Relaxed structures: P63/mmc Hf2S(0001) on Cmcm InVO4(010)

4 cells of Hf2S(0001) on 1 of InVO4(010), with [1-100] along [100]; the film is strained by −1.4% and −1.6% in the plane and +0.9% along its normal. The learned potential PET-MAD placed the film on the substrate, for up to three pairs of terminations. DFT then relaxed up to 6 Å on each side of the interface, with the rest of the substrate held and the rest of the film rigid, and the same atoms of each slab alone.

The interface (16 Hf, 10 In, 40 O, 8 S and 10 V atoms), relaxed in r2SCAN+rVV10:
84
Lattice="5.7511 0 0 0 6.6208 0 0 0 44.8" pbc="T T F"
O 2.882 3.614 6.547
O 2.884 6.29 6.522
V 2.873 4.961 7.429
O 1.307 4.968 8.448
O 4.421 4.967 8.471
O 1.34 1.654 8.812
O 4.396 1.655 8.809
In 5.743 3.351 8.761
In 5.741 6.582 8.759
V 2.869 1.656 9.768
O 2.873 0.321 10.75
O 2.871 2.993 10.749
O 0.002 3.579 10.866
O 0.001 6.355 10.865
V 0.001 4.967 11.771
O 1.476 4.966 12.723
O 4.275 4.966 12.723
In 2.876 0 12.906
In 2.876 3.31 12.906
O 1.476 1.655 13.089
O 4.275 1.655 13.089
V 0 1.655 14.068
O 0 0.284 15.015
O 0 3.027 15.015
O 2.876 3.594 15.02
O 2.876 6.337 15.02
V 2.876 4.966 15.967
O 1.4 4.966 16.946
O 4.351 4.966 16.946
In 0 0 17.129
In 0 3.31 17.129
O 1.4 1.655 17.312
O 4.351 1.655 17.312
V 2.876 1.655 18.291
O 2.876 0.284 19.239
O 2.876 3.027 19.239
O 0 3.594 19.243
O 0 6.337 19.243
V 0 4.966 20.19
O 1.476 4.966 21.169
O 4.275 4.966 21.169
In 2.876 0 21.352
In 2.876 3.31 21.352
O 1.476 1.655 21.536
O 4.275 1.655 21.536
V 0.013 1.655 22.537
O 2.752 3.613 23.445
O 2.752 6.317 23.445
O 0.091 0.278 23.476
O 0.091 3.032 23.476
V 2.78 4.965 24.387
O 4.035 1.654 24.808
O 4.289 4.966 25.242
In 5.663 0.039 25.611
In 5.663 3.271 25.611
O 1.403 4.965 25.624
O 1.332 1.655 25.967
V 3.267 1.655 26.261
O 2.642 0.097 27.272
O 2.642 3.213 27.272
Hf 1.605 4.966 27.886
Hf 1.391 1.656 28.244
Hf 4.334 3.376 28.422
Hf 4.334 6.554 28.422
Hf 3.403 1.655 30.748
Hf 0.563 3.347 30.709
Hf 0.563 6.584 30.709
Hf 3.361 4.965 30.75
S 2.436 0.001 32.503
S 5.339 1.655 32.468
S 2.436 3.309 32.503
S 5.326 4.966 32.48
Hf 0.529 0 34.26
Hf 3.405 1.655 34.26
Hf 0.529 3.31 34.26
Hf 3.405 4.966 34.26
Hf 1.489 1.652 36.678
Hf 4.364 3.307 36.678
Hf 1.489 4.962 36.678
Hf 4.364 6.617 36.678
S 5.322 1.653 38.241
S 2.447 3.308 38.241
S 5.322 4.963 38.241
S 2.447 6.618 38.241

The slab of Cmcm InVO4(010) alone (10 In, 40 O and 10 V atoms), relaxed in r2SCAN+rVV10:
60
Lattice="5.7511 0 0 0 6.6208 0 0 0 34.56" pbc="T T F"
O 2.882 3.614 6.689
O 2.884 6.29 6.663
V 2.873 4.961 7.571
O 1.307 4.968 8.59
O 4.421 4.967 8.613
In 5.743 3.351 8.903
In 5.741 6.582 8.901
O 1.34 1.654 8.954
O 4.396 1.655 8.951
V 2.869 1.656 9.909
O 2.873 0.321 10.891
O 2.871 2.993 10.89
O 0.002 3.579 11.007
O 0.001 6.355 11.006
V 0.001 4.967 11.912
O 1.476 4.966 12.864
O 4.275 4.966 12.864
In 2.876 0 13.047
In 2.876 3.31 13.047
O 1.476 1.655 13.231
O 4.275 1.655 13.231
V 0 1.655 14.21
O 0 0.284 15.157
O 0 3.027 15.157
O 2.876 3.594 15.161
O 2.876 6.337 15.161
V 2.876 4.966 16.108
O 1.4 4.966 17.087
O 4.351 4.966 17.087
In 0 0 17.271
In 0 3.31 17.271
O 1.4 1.655 17.454
O 4.351 1.655 17.454
V 2.876 1.655 18.433
O 2.876 0.284 19.38
O 2.876 3.027 19.38
O 0 3.594 19.384
O 0 6.337 19.384
V 0 4.966 20.331
O 1.476 4.966 21.311
O 4.275 4.966 21.311
In 2.876 0 21.494
In 2.876 3.31 21.494
O 1.476 1.655 21.677
O 4.275 1.655 21.677
V 0.005 1.615 22.64
O 0.066 0.148 23.415
O 2.87 3.533 23.639
O 2.778 6.213 23.612
O 0.021 2.892 23.696
V 2.85 4.885 24.601
O 4.409 4.946 25.448
O 4.266 1.233 25.509
In 0.118 6.538 25.503
O 1.376 4.846 25.646
In 5.516 3.15 25.822
O 1.249 1.65 26.189
V 3.063 1.609 26.776
O 3.872 3.015 27.291
O 3.15 0.464 27.871

The strained slab of P63/mmc Hf2S(0001) alone (16 Hf and 8 S atoms), relaxed in r2SCAN+rVV10:
24
Lattice="5.7511 0 0 0 6.6208 0 0 0 23.04" pbc="T T F"
Hf 4.226 0.005 6.576
Hf 1.351 1.66 6.576
Hf 4.226 3.315 6.576
Hf 1.351 4.971 6.576
Hf 0.391 0.007 8.914
Hf 3.267 1.663 8.914
Hf 0.391 3.318 8.914
Hf 3.267 4.973 8.914
S 2.306 0.007 10.698
S 5.181 1.662 10.698
S 2.306 3.318 10.698
S 5.181 4.973 10.698
Hf 0.391 0.007 12.481
Hf 3.267 1.663 12.481
Hf 0.391 3.318 12.481
Hf 3.267 4.973 12.481
Hf 4.226 0.004 14.899
Hf 1.351 1.659 14.899
Hf 4.226 3.314 14.899
Hf 1.351 4.97 14.899
S 2.308 0.005 16.462
S 5.184 1.66 16.462
S 2.308 3.315 16.462
S 5.184 4.971 16.462
